Relaxed surfaces of Zr3C2 (C2/m)

Miller indices refer to the conventional cell with roughly a = 10.5 Å, b = 4.7 Å, c = 6.6 Å, beta = 108.8°. A slab's termination, or an adsorbate's site, needn't be the most stable one. Unless it was free, the lattice is the bulk crystal's, which may come from another functional.

A (010) slab (20 C and 30 Zr atoms), relaxed in r2SCAN:
50
Lattice="6.6941 0 0 -3.0803 9.9778 0 0 0 24.402" pbc="T T F"
C 0.047 1.643 7.493
Zr 5.214 3.421 7.523
C 0.104 4.978 7.514
C 3.51 5 7.514
Zr -1.6 6.557 7.523
C 3.567 8.334 7.493
Zr 5.148 0.069 7.615
Zr 1.711 3.373 7.62
Zr 1.902 6.605 7.62
Zr -1.534 9.909 7.615
C 5.02 0.019 9.844
Zr 3.306 1.576 9.814
C 1.743 3.331 9.82
C 1.871 6.647 9.82
Zr 0.308 8.402 9.814
C -1.406 9.959 9.844
Zr 0.074 1.636 9.877
Zr 3.386 4.904 9.884
Zr 0.228 5.074 9.884
Zr 3.54 8.342 9.877
Zr 5.126 0.068 12.201
C 0.031 1.668 12.201
Zr 1.711 3.361 12.201
Zr 5.161 3.4 12.201
C 0.118 5.008 12.201
C 3.496 4.97 12.201
Zr -1.548 6.578 12.201
Zr 1.903 6.616 12.201
C 3.583 8.31 12.201
Zr -1.513 9.91 12.201
Zr 0.074 1.636 14.525
Zr 3.386 4.904 14.518
Zr 0.228 5.074 14.518
Zr 3.54 8.342 14.525
C 5.02 0.019 14.558
Zr 3.306 1.576 14.588
C 1.743 3.331 14.582
C 1.871 6.647 14.582
Zr 0.308 8.402 14.588
C -1.406 9.959 14.558
Zr 5.148 0.069 16.787
Zr 1.711 3.373 16.782
Zr 1.902 6.605 16.782
Zr -1.534 9.909 16.787
C 0.047 1.643 16.909
Zr 5.214 3.421 16.879
C 0.104 4.978 16.888
C 3.51 5 16.888
Zr -1.6 6.557 16.879
C 3.567 8.334 16.909

A (20-1) slab (12 C and 18 Zr atoms), relaxed in r2SCAN:
30
Lattice="4.701 0 0 2.3505 6.9838 0 0 0 27.2332" pbc="T T F"
Zr 4.701 1.043 7.557
C 2.351 5.85 7.597
C 2.351 1.163 7.651
Zr 2.351 3.51 7.803
Zr 4.701 5.89 7.793
Zr 2.351 1.208 9.944
C 2.351 3.494 10.006
C 4.701 5.866 10.016
Zr 4.701 3.553 10.144
Zr 2.351 5.808 10.061
Zr 4.701 5.838 12.286
C 4.701 3.524 12.419
Zr 2.351 3.592 12.427
C 2.351 5.872 12.432
Zr 4.701 1.198 12.536
Zr 2.351 5.872 14.697
C 4.701 1.197 14.801
C 2.351 3.545 14.814
Zr 4.701 3.478 14.806
Zr 2.351 1.231 14.947
Zr 2.351 3.516 17.089
C 2.351 1.204 17.217
Zr 4.701 1.262 17.172
C 4.701 3.575 17.228
Zr 4.701 5.861 17.289
Zr 2.351 1.18 19.44
Zr 4.701 3.559 19.43
C 4.701 1.22 19.636
C 4.701 5.906 19.582
Zr 2.351 6.026 19.676

A (001) slab (8 C and 12 Zr atoms), relaxed in r2SCAN:
20
Lattice="4.701 0 0 -2.3505 5.306 0 0 0 26.4651" pbc="T T F"
Zr 2.351 2.545 7.649
C 2.351 0.647 8.487
Zr 0 0.55 8.646
C 2.351 3.746 9.463
Zr 0 3.767 9.62
C 0 1.582 10.618
Zr 2.351 1.584 10.632
Zr 2.351 4.853 11.582
C 0 4.755 11.679
Zr 0 2.702 12.661
Zr 2.351 0.325 13.804
C 0 3.578 14.786
Zr 2.351 3.479 14.883
Zr 0 1.442 15.833
C 2.351 1.445 15.847
Zr 0 4.566 16.845
C 2.351 4.586 17.002
Zr 2.351 2.476 17.819
C 0 2.379 17.978
Zr 0 0.482 18.816

A (101) slab (20 C and 30 Zr atoms), relaxed in r2SCAN:
50
Lattice="4.701 0 0 0 14.346 0 0 0 24.4311" pbc="T T F"
C 2.351 6.023 7.532
C 2.351 1.236 7.599
C 0 3.597 7.62
Zr 0 5.814 7.618
Zr 2.351 8.198 7.63
Zr 0 10.992 7.645
C 0 13.192 7.575
Zr 0 1.279 7.683
Zr 2.351 3.558 7.711
Zr 2.351 13.413 7.661
C 2.351 8.373 9.811
C 0 10.816 9.81
C 2.351 3.589 9.94
Zr 0 3.724 9.94
C 0 5.976 9.874
Zr 2.351 5.98 9.866
Zr 0 8.36 9.894
Zr 2.351 10.648 9.865
Zr 0 13.12 9.916
Zr 2.351 1.297 9.98
Zr 2.351 8.511 12.137
Zr 0 10.786 12.116
C 2.351 1.201 12.244
Zr 2.351 3.475 12.244
Zr 0 6.103 12.187
C 0 8.377 12.187
C 2.351 10.768 12.198
C 0 13.156 12.233
Zr 0 1.067 12.294
Zr 2.351 13.137 12.315
Zr 2.351 1.218 14.537
Zr 2.351 5.853 14.491
C 0 5.989 14.491
Zr 0 8.281 14.451
Zr 2.351 10.804 14.515
C 0 1.205 14.62
Zr 0 3.598 14.565
C 2.351 3.602 14.557
C 2.351 13.108 14.621
Zr 0 13.276 14.566
Zr 0 6.02 16.72
Zr 2.351 8.299 16.748
Zr 0 1.38 16.801
Zr 2.351 3.764 16.813
C 2.351 5.981 16.811
C 0 8.342 16.833
Zr 0 10.511 16.771
Zr 2.351 12.932 16.786
C 0 3.555 16.899
C 2.351 10.732 16.856

A (201) slab (16 C and 24 Zr atoms), relaxed in r2SCAN:
40
Lattice="4.701 0 0 -2.3505 9.8567 0 0 0 27.99" pbc="T T F"
Zr 0 9.207 7.583
C 2.351 9.246 7.581
C 2.351 1.493 8.091
Zr 0 1.417 8.169
Zr 2.351 3.61 8.743
Zr 0 6.096 9.337
C 0 8.338 9.628
Zr 2.351 8.536 9.683
C 0 0.848 10.348
Zr 2.351 0.896 10.373
C 2.351 3.172 10.904
Zr 0 3.159 10.977
Zr 2.351 5.375 11.44
C 0 5.557 11.424
Zr 0 7.757 11.977
Zr 0 0.396 12.623
C 0 2.629 13.188
Zr 2.351 2.777 13.179
Zr 0 4.997 13.656
C 2.351 4.959 13.738
C 0 7.291 14.252
Zr 2.351 7.254 14.333
Zr 0 9.473 14.811
C 2.351 9.621 14.802
Zr 0 1.997 15.367
Zr 2.351 4.494 16.013
C 2.351 6.694 16.566
Zr 0 6.876 16.55
Zr 2.351 9.091 17.013
C 0 9.079 17.086
C 0 1.546 17.642
Zr 2.351 1.498 17.617
Zr 0 3.715 18.307
C 2.351 3.912 18.362
Zr 2.351 6.154 18.653
Zr 0 8.64 19.247
Zr 0 0.977 19.821
C 2.351 0.901 19.899
C 0 3.004 20.409
Zr 2.351 3.044 20.406

A (11-1) slab (12 C and 18 Zr atoms), relaxed in r2SCAN:
30
Lattice="5.8033 0 0 1.8151 7.1417 0 0 0 25.6865" pbc="T T F"
Zr 0.578 1.638 7.685
Zr 3.399 3.301 8.283
C 7.393 6.869 8.317
Zr 6.457 4.853 8.677
C 2.422 1.328 8.755
C 5.323 2.763 9.262
Zr 3.361 6.396 9.409
Zr 4.303 0.781 9.908
C 2.446 4.34 9.986
Zr 1.522 2.349 10.657
Zr 4.385 3.748 11.295
C 3.453 1.758 11.903
Zr 1.564 5.284 11.977
C 6.35 3.294 12.536
Zr 4.458 6.865 12.604
Zr 5.335 1.259 13.083
C 3.444 4.831 13.151
Zr 2.426 2.841 13.71
C 6.341 6.366 13.784
Zr 5.409 4.377 14.391
Zr 2.469 5.775 15.03
C 1.545 3.784 15.701
Zr 3.676 0.202 15.779
Zr 0.63 1.729 16.277
C 4.471 5.362 16.424
C 7.372 6.797 16.931
Zr 3.337 3.271 17.01
C 2.401 1.256 17.37
Zr 6.395 4.824 17.403
Zr 3.412 6.487 18.002

A (11-4) slab (28 C and 42 Zr atoms), relaxed in r2SCAN:
70
Lattice="5.8033 0 0 1.9063 17.4444 0 0 0 28.3426" pbc="T T F"
Zr 2.519 13.951 7.695
Zr 5.249 12.507 8.133
Zr 2.509 10.905 8.708
C 4.334 14.383 8.751
Zr 4.595 0.544 9.222
C 1.447 12.791 9.221
C 4.37 11.315 9.744
Zr 3.467 16.365 9.664
Zr 6.321 14.795 10.114
C 0.527 0.951 10.281
C 1.725 9.801 10.395
Zr 3.461 13.286 10.638
C 5.402 16.876 10.733
Zr 2.696 4.551 10.803
Zr 6.258 11.638 10.973
Zr 5.488 2.936 11.245
C 2.519 15.277 11.362
Zr 3.511 10.114 11.53
Zr 2.537 1.36 11.66
C 4.446 4.913 11.859
C 5.413 13.684 11.881
Zr 6.68 8.462 11.987
Zr 7.385 17.261 12.138
C 1.62 3.418 12.326
Zr 4.392 15.689 12.543
Zr 3.649 6.921 12.72
C 4.544 1.832 12.921
Zr 7.3 14.089 13.078
Zr 0.665 5.345 13.255
C 2.601 8.961 13.302
C 1.634 0.24 13.418
Zr 3.579 3.824 13.737
Zr 4.63 12.581 13.71
C 5.526 7.376 13.828
Zr 0.602 2.22 14.118
Zr 1.754 10.995 14.224
C 2.633 5.839 14.514
Zr 3.529 0.634 14.633
Zr 4.58 9.391 14.606
C 6.525 12.975 14.925
C 5.558 4.254 15.041
Zr 1.691 7.87 15.088
Zr 2.765 16.57 15.265
C 3.615 11.383 15.422
Zr 4.51 6.294 15.623
Zr 5.674 14.971 15.799
C 6.539 9.797 16.017
Zr 2.68 13.398 16.205
Zr 1.479 4.753 16.356
C 3.713 8.302 16.484
C 4.652 16.975 16.462
Zr 5.622 11.855 16.683
Zr 4.648 3.101 16.812
C 1.742 15.382 16.981
Zr 2.671 10.279 17.098
Zr 1.901 1.577 17.369
Zr 5.463 8.664 17.54
C 4.663 13.783 17.61
Zr 6.604 17.374 17.705
C 0.63 3.414 17.947
C 1.828 12.264 18.062
Zr 3.745 15.865 18.228
C 3.789 1.9 18.599
Zr 6.598 14.294 18.679
C 0.909 0.424 19.122
Zr 3.564 12.671 19.121
Zr 5.65 2.31 19.634
C 5.731 16.276 19.592
Zr 2.91 0.708 20.21
Zr 7.546 16.708 20.647

A (10-2) slab (28 C and 42 Zr atoms), relaxed in r2SCAN:
70
Lattice="4.701 0 0 0 19.9627 0 0 0 29.9244" pbc="T T F"
Zr 0 6.564 7.715
C 0 4.948 9.063
C 0 8.208 9.087
Zr 2.351 4.925 9.242
Zr 2.351 1.459 9.335
Zr 2.351 8.124 9.303
C 2.351 3.156 10.682
Zr 0 9.762 10.653
C 2.351 19.882 10.722
Zr 0 3.237 10.819
C 2.351 6.505 10.824
C 2.351 9.826 10.802
Zr 0 6.475 10.863
Zr 0 19.832 10.906
Zr 0 16.38 11.009
C 0 18.088 12.349
Zr 2.351 4.854 12.361
Zr 2.351 8.176 12.429
C 0 14.84 12.399
C 0 1.47 12.453
Zr 2.351 1.475 12.466
C 0 4.799 12.483
Zr 2.351 18.162 12.488
Zr 2.351 11.283 12.561
Zr 2.351 14.787 12.595
C 2.351 13.092 14.033
Zr 0 19.808 14.009
Zr 0 3.18 14.056
C 2.351 9.755 14.113
Zr 0 16.411 14.132
C 2.351 16.408 14.128
C 2.351 19.759 14.127
Zr 0 6.326 14.218
Zr 0 9.69 14.237
Zr 0 13.122 14.16
Zr 2.351 14.772 15.687
Zr 2.351 18.135 15.706
C 0 4.702 15.798
C 0 8.053 15.796
Zr 2.351 8.05 15.792
Zr 2.351 11.34 15.765
C 0 14.707 15.811
Zr 2.351 1.319 15.869
Zr 2.351 4.653 15.915
C 0 11.37 15.891
Zr 0 9.674 17.329
Zr 0 6.299 17.436
Zr 0 13.178 17.364
C 2.351 19.662 17.442
Zr 0 3.023 17.458
C 2.351 3.029 17.472
C 2.351 9.622 17.526
Zr 0 16.285 17.496
C 2.351 6.374 17.576
Zr 0 19.607 17.564
Zr 2.351 8.081 18.916
Zr 2.351 4.629 19.018
Zr 2.351 1.262 19.106
C 0 14.636 19.122
C 0 17.957 19.1
Zr 2.351 17.986 19.061
C 0 1.342 19.243
C 0 4.579 19.203
Zr 2.351 14.7 19.271
Zr 0 3.04 20.59
Zr 0 16.337 20.622
Zr 0 19.537 20.682
C 2.351 16.253 20.837
C 2.351 19.513 20.862
Zr 2.351 17.898 22.209

A (100) slab (12 C and 18 Zr atoms), relaxed in r2SCAN:
30
Lattice="4.701 0 0 0 6.6941 0 0 0 28.305" pbc="T T F"
C 0 0.011 7.59
Zr 2.351 0.001 7.645
Zr 2.351 3.363 7.723
Zr 0 1.582 9.1
C 2.351 1.71 9.106
C 2.351 5.013 9.102
Zr 0 5.153 9.193
C 0 0.042 10.839
Zr 2.351 0.096 10.796
Zr 2.351 3.333 10.777
Zr 0 1.701 12.514
C 2.351 1.771 12.496
Zr 0 5.179 12.559
Zr 2.351 3.362 14.069
C 0 0.1 14.15
Zr 2.351 0.252 14.236
C 0 3.514 14.155
Zr 0 5.129 15.746
C 2.351 1.842 15.809
Zr 0 1.913 15.791
Zr 2.351 0.281 17.528
Zr 2.351 3.518 17.509
C 0 3.571 17.466
Zr 0 5.155 19.112
C 2.351 1.904 19.199
Zr 0 2.032 19.205
C 2.351 5.295 19.203
Zr 2.351 0.251 20.582
C 0 3.603 20.715
Zr 2.351 3.612 20.66

A (11-3) slab (24 C and 36 Zr atoms), relaxed in r2SCAN:
60
Lattice="5.8033 0 0 -1.993 13.5249 0 0 0 28.5657" pbc="T T F"
Zr -1.36 9.696 7.69
Zr 1.369 8.213 7.975
Zr 4.44 6.557 8.378
C 0.451 10.013 8.789
C 3.37 8.382 9.08
C 0.491 6.855 9.452
Zr 4.606 0.047 9.657
C 3.656 5.287 9.938
Zr -0.417 11.887 9.917
Zr 2.437 10.277 10.192
Zr -0.422 8.721 10.547
C 0.549 0.301 10.744
Zr 2.379 7.052 10.701
C 1.519 12.276 11.029
Zr -0.369 5.475 11.113
Zr 2.777 3.805 11.371
C -1.368 10.618 11.487
C 1.526 8.979 11.83
Zr -0.242 2.201 11.887
Zr 2.558 0.561 12.17
Zr 3.5 12.513 12.466
C 4.501 4.127 12.743
Zr 0.504 10.895 12.705
C 1.637 2.506 13.066
Zr 3.408 9.247 13.063
C 4.558 0.903 13.466
Zr 0.728 7.675 13.524
C -0.35 12.787 13.794
Zr 3.649 6.027 13.875
Zr 0.675 4.365 14.172
Zr 3.585 2.824 14.393
Zr 0.611 1.163 14.691
C 2.617 7.928 14.772
Zr 1.538 13.039 15.042
C -0.299 6.287 15.1
C 2.623 4.683 15.5
Zr -1.142 11.468 15.503
C -0.242 3.062 15.823
Zr 1.763 9.819 15.861
Zr 4.57 8.202 16.1
Zr 1.702 6.629 16.395
Zr 4.501 4.988 16.679
C 0.741 11.736 16.736
C 3.635 10.097 17.079
Zr 1.483 3.385 17.195
Zr 4.628 1.714 17.453
C 0.748 8.438 17.536
C 3.711 6.889 17.821
Zr 1.881 0.137 17.865
Zr 2.689 11.994 18.019
Zr -0.17 10.438 18.373
C 0.603 1.902 18.628
Zr 2.683 8.828 18.649
Zr -0.346 7.143 18.909
C 3.769 0.335 19.114
C -1.103 12.332 19.486
C 1.816 10.701 19.777
Zr 5.623 0.633 20.188
Zr 0.898 12.501 20.59
Zr 3.627 11.019 20.876

A (11-2) slab (16 C and 24 Zr atoms), relaxed in r2SCAN:
40
Lattice="5.8033 0 0 -0.0889 9.9242 0 0 0 25.8189" pbc="T T F"
Zr 4.456 5.795 7.715
Zr 1.397 7.502 7.661
Zr 4.467 9.028 7.691
C 0.504 5.869 8.826
C 3.393 7.444 8.774
C 0.48 9.092 8.819
C 3.668 4.239 8.987
Zr 2.778 2.491 10.092
Zr 2.393 5.806 10.092
Zr 5.45 4.172 10.168
Zr 5.563 0.809 10.29
Zr 5.403 7.484 10.277
Zr 2.465 9.061 10.258
C 1.634 0.887 11.503
C 4.503 2.533 11.498
C 1.542 7.477 11.584
C 4.464 9.154 11.596
Zr 3.424 7.482 12.847
Zr 0.52 9.173 12.838
Zr 3.581 0.933 12.862
Zr 0.679 2.481 12.957
Zr 3.651 4.165 12.981
Zr 0.747 5.856 12.972
C 5.51 4.184 14.223
C 2.629 5.861 14.235
C 5.56 0.88 14.321
C 2.625 2.527 14.316
Zr 4.5 2.605 15.529
Zr 4.571 5.854 15.542
Zr 1.706 4.277 15.561
Zr 1.482 0.923 15.727
Zr 1.778 7.532 15.727
Zr 4.524 9.166 15.651
C 0.503 9.099 16.832
C 3.691 4.246 17
C 0.778 5.894 17.045
C 3.667 7.47 16.993
Zr 5.507 4.31 18.128
Zr 5.518 7.543 18.104
Zr 2.774 5.837 18.158

A (10-2) slab (28 C and 42 Zr atoms), relaxed in r2SCAN:
70
Lattice="4.701 0 0 0 19.9627 0 0 0 28.4317" pbc="T T F"
Zr 2.351 4.934 7.748
C 0 5.016 7.747
Zr 2.351 1.497 7.765
C 2.351 3.19 9.139
C 2.351 19.907 9.15
Zr 0 3.249 9.263
Zr 0 6.419 9.33
C 2.351 6.506 9.278
Zr 0 19.862 9.33
Zr 0 16.399 9.404
C 0 14.853 10.783
C 0 18.109 10.758
C 0 1.48 10.899
Zr 2.351 1.496 10.894
C 0 4.819 10.923
Zr 2.351 4.827 10.878
Zr 2.351 8.035 10.915
Zr 2.351 18.175 10.904
Zr 2.351 11.344 11.039
Zr 2.351 14.816 10.974
C 2.351 13.04 12.401
Zr 0 19.813 12.436
Zr 0 3.191 12.512
C 2.351 9.746 12.458
Zr 0 16.413 12.537
C 2.351 16.415 12.523
Zr 0 9.667 12.643
Zr 0 13.117 12.558
C 2.351 19.76 12.562
Zr 0 6.349 12.663
Zr 2.351 14.772 14.061
Zr 2.351 18.118 14.126
C 0 8.059 14.242
Zr 2.351 11.345 14.152
C 0 11.367 14.19
C 0 14.712 14.18
Zr 2.351 1.308 14.305
C 0 4.714 14.251
Zr 2.351 8.081 14.28
Zr 2.351 4.654 14.371
Zr 0 9.759 15.789
Zr 0 13.077 15.769
Zr 0 3.013 15.895
C 2.351 3.011 15.909
Zr 0 6.309 15.874
Zr 0 16.235 15.92
C 2.351 19.629 15.869
C 2.351 6.386 16.03
C 2.351 9.68 15.973
Zr 0 19.575 15.996
Zr 2.351 8.082 17.393
Zr 2.351 1.251 17.527
Zr 2.351 4.61 17.458
Zr 2.351 11.391 17.517
C 0 14.607 17.509
C 0 17.946 17.533
Zr 2.351 17.93 17.537
C 0 4.573 17.649
Zr 2.351 14.599 17.553
C 0 1.317 17.674
Zr 0 3.027 19.028
Zr 0 13.007 19.102
Zr 0 19.527 19.101
C 2.351 12.92 19.153
Zr 0 16.177 19.169
C 2.351 16.236 19.293
C 2.351 19.481 19.281
C 0 14.41 20.684
Zr 2.351 14.492 20.684
Zr 2.351 17.929 20.667

A (021) slab (20 C and 30 Zr atoms), relaxed in r2SCAN:
50
Lattice="7.3688 0 0 3.0102 9.6757 0 0 0 25.617" pbc="T T F"
Zr 4.312 1.651 7.498
C 4.286 3.675 7.953
Zr 9.296 8.697 7.994
C 6.327 1.263 8.2
Zr 4.153 6.026 8.339
C 4.043 8.445 8.56
Zr 6.308 3.632 8.753
Zr 1.075 0.983 9.031
C 6.276 6.011 8.983
Zr 6.238 8.241 9.231
Zr 8.464 6.016 9.656
C 8.478 8.236 10.009
Zr 3.359 3.489 10.078
C 3.337 5.726 10.362
Zr 5.583 0.913 10.482
C 5.558 3.281 10.795
Zr 3.303 8.088 10.794
C 0.39 0.768 11.177
Zr 5.529 5.527 11.186
Zr 7.777 3.038 11.514
Zr 2.565 0.769 11.906
C 2.582 3.045 12.246
Zr 7.782 8.012 12.283
C 4.775 0.569 12.627
Zr 2.641 5.401 12.636
Zr 4.739 2.924 12.981
C 2.605 7.756 12.99
Zr 6.967 0.312 13.334
C 4.798 5.28 13.371
Zr 4.815 7.556 13.711
Zr 6.972 5.287 14.103
Zr 1.85 2.798 14.431
C 6.99 7.557 14.44
Zr 4.077 0.237 14.823
C 1.821 5.043 14.822
Zr 9.166 7.411 15.135
C 4.043 2.599 15.255
Zr 4.021 4.836 15.539
C 6.271 0.089 15.608
Zr 6.284 2.309 15.961
Zr 1.142 0.083 16.386
C 1.104 2.313 16.634
Zr 6.305 7.341 16.586
Zr 8.441 4.693 16.864
C 6.347 9.556 17.057
Zr 3.227 2.298 17.278
C 8.421 7.062 17.417
Zr 8.463 9.303 17.623
C 3.094 4.65 17.664
Zr 3.068 6.674 18.119

A (20-3) slab (20 C and 30 Zr atoms), relaxed in r2SCAN:
50
Lattice="4.701 0 0 2.3505 15.0207 0 0 0 28.5613" pbc="T T F"
Zr 4.701 6.738 7.703
C 4.701 8.525 8.886
Zr 2.351 8.468 9.11
C 4.701 5.282 9.222
Zr 2.351 5.279 9.404
Zr 2.351 1.844 9.891
Zr 4.701 10.242 10.273
C 2.351 10.33 10.41
C 2.351 7.028 10.799
Zr 4.701 7.003 10.841
C 2.351 3.68 11.035
Zr 4.701 3.779 11.157
C 2.351 0.47 11.44
Zr 4.701 0.426 11.642
Zr 2.351 11.969 11.994
Zr 2.351 8.865 12.213
Zr 2.351 5.561 12.51
C 4.701 5.516 12.632
Zr 2.351 2.206 12.993
C 4.701 2.203 12.987
C 2.351 13.926 13.261
Zr 4.701 13.968 13.388
C 2.351 10.623 13.713
Zr 4.701 10.585 13.84
Zr 4.701 7.243 14.185
Zr 4.701 4.095 14.376
Zr 4.701 0.753 14.721
C 2.351 0.715 14.849
Zr 2.351 12.391 15.173
C 4.701 12.433 15.3
Zr 2.351 9.132 15.568
C 4.701 9.135 15.575
C 4.701 5.822 15.929
Zr 2.351 5.777 16.051
Zr 2.351 2.473 16.349
Zr 4.701 14.39 16.567
Zr 4.701 10.912 16.919
C 2.351 10.868 17.122
Zr 4.701 7.559 17.404
C 2.351 7.658 17.526
Zr 4.701 4.335 17.72
C 2.351 4.31 17.762
C 2.351 1.008 18.151
Zr 4.701 1.096 18.289
Zr 2.351 9.494 18.67
Zr 2.351 6.059 19.157
C 4.701 6.056 19.339
Zr 2.351 2.87 19.451
C 4.701 2.813 19.676
Zr 4.701 4.601 20.858

A (40-1) slab (16 C and 24 Zr atoms), relaxed in r2SCAN:
40
Lattice="4.701 0 0 2.3505 12.6101 0 0 0 25.8349" pbc="T T F"
Zr 4.701 3.84 7.601
C 4.701 1.887 8.331
Zr 2.351 1.719 8.355
Zr 4.701 7.029 8.843
C 2.351 7.051 8.842
C 4.701 12.299 9.13
Zr 2.351 12.447 9.324
C 4.701 4.921 9.503
Zr 2.351 5.01 9.688
Zr 4.701 10.286 10.193
Zr 4.701 2.778 10.496
Zr 2.351 7.935 10.797
C 4.701 8.017 10.816
Zr 2.351 0.61 11.449
C 4.701 0.65 11.377
C 2.351 5.844 11.817
Zr 4.701 5.888 11.82
C 4.701 11.042 12.237
Zr 2.351 11.152 12.324
Zr 2.351 3.746 12.813
Zr 4.701 8.864 13.021
Zr 4.701 1.458 13.511
C 2.351 1.568 13.598
Zr 2.351 6.722 14.015
C 4.701 6.766 14.018
Zr 4.701 12 14.386
C 2.351 11.96 14.458
C 2.351 4.594 15.019
Zr 4.701 4.675 15.038
Zr 2.351 9.832 15.339
Zr 2.351 2.324 15.642
Zr 4.701 7.6 16.147
C 2.351 7.689 16.332
Zr 4.701 0.163 16.511
C 2.351 0.311 16.705
Zr 2.351 5.581 16.992
C 4.701 5.559 16.992
C 2.351 10.724 17.504
Zr 4.701 10.891 17.48
Zr 2.351 8.77 18.234

A (114) slab (32 C and 48 Zr atoms), relaxed in r2SCAN:
80
Lattice="5.8033 0 0 -0.2714 19.1781 0 0 0 27.6516" pbc="T T F"
Zr 2.084 3.291 7.626
Zr 3.149 0.228 7.686
C 1.39 1.306 8.193
C 0.358 4.379 8.292
Zr 4.222 5.515 8.933
Zr 5.233 2.448 8.993
Zr 1.064 15.357 9.044
Zr 0.155 18.499 9.029
C 4.275 0.375 9.52
C 3.243 3.665 9.504
C 5.14 16.366 9.579
C 2.483 6.767 9.783
Zr 1.365 4.765 10.228
Zr 0.713 7.918 10.243
Zr 2.314 1.615 10.348
Zr 5.078 11.277 10.438
Zr 4.107 14.418 10.425
Zr 3.125 17.582 10.378
C 2.179 15.508 10.908
C 3.283 12.304 10.976
C 1.126 18.74 11.033
C 0.354 2.758 11.051
Zr 5.334 0.662 11.663
Zr 4.298 3.853 11.718
Zr 3.326 7.234 11.703
Zr 2.185 10.396 11.748
Zr 0.199 16.719 11.726
Zr 1.252 13.539 11.773
C 1.333 8.251 12.315
C 0.29 11.48 12.357
C 5.069 14.683 12.427
C 4.045 17.874 12.439
Zr 1.219 3.11 13.149
Zr 4.104 12.644 13.119
Zr 3.209 15.775 13.063
Zr 2.181 18.993 13.098
Zr 0.262 6.322 13.21
Zr 5.143 9.48 13.199
C 5.171 4.241 13.812
C 3.13 10.616 13.801
C 2.176 13.815 13.84
C 4.217 7.44 13.85
Zr 1.282 11.734 14.442
Zr 3.243 5.412 14.532
Zr 2.205 8.576 14.452
Zr 0.324 14.945 14.502
Zr 4.139 2.281 14.589
Zr 4.895 18.241 14.553
C 3.302 0.182 15.213
C 2.278 3.373 15.224
C 1.253 6.576 15.295
C 0.211 9.805 15.337
Zr 1.345 1.337 15.926
Zr 0.291 4.516 15.879
Zr 5.162 7.66 15.904
Zr 4.021 10.822 15.948
Zr 3.049 14.203 15.934
Zr 2.013 17.394 15.989
C 1.19 15.298 16.601
C 0.146 18.494 16.619
C 5.168 2.548 16.743
C 4.064 5.751 16.676
Zr 3.24 3.638 17.226
Zr 2.269 6.779 17.214
Zr 4.222 0.473 17.273
Zr 5.033 16.441 17.303
Zr 0.83 10.137 17.408
Zr 0.179 13.291 17.424
C 4.864 11.289 17.868
C 2.207 1.69 18.073
C 4.104 14.391 18.148
C 3.072 17.68 18.132
Zr 0.48 2.699 18.608
Zr 1.118 18.735 18.622
Zr 3.125 12.541 18.718
Zr 2.114 15.608 18.658
C 1.185 13.677 19.36
C 0.154 16.75 19.458
Zr 5.263 14.764 20.025
Zr 4.198 17.828 19.966
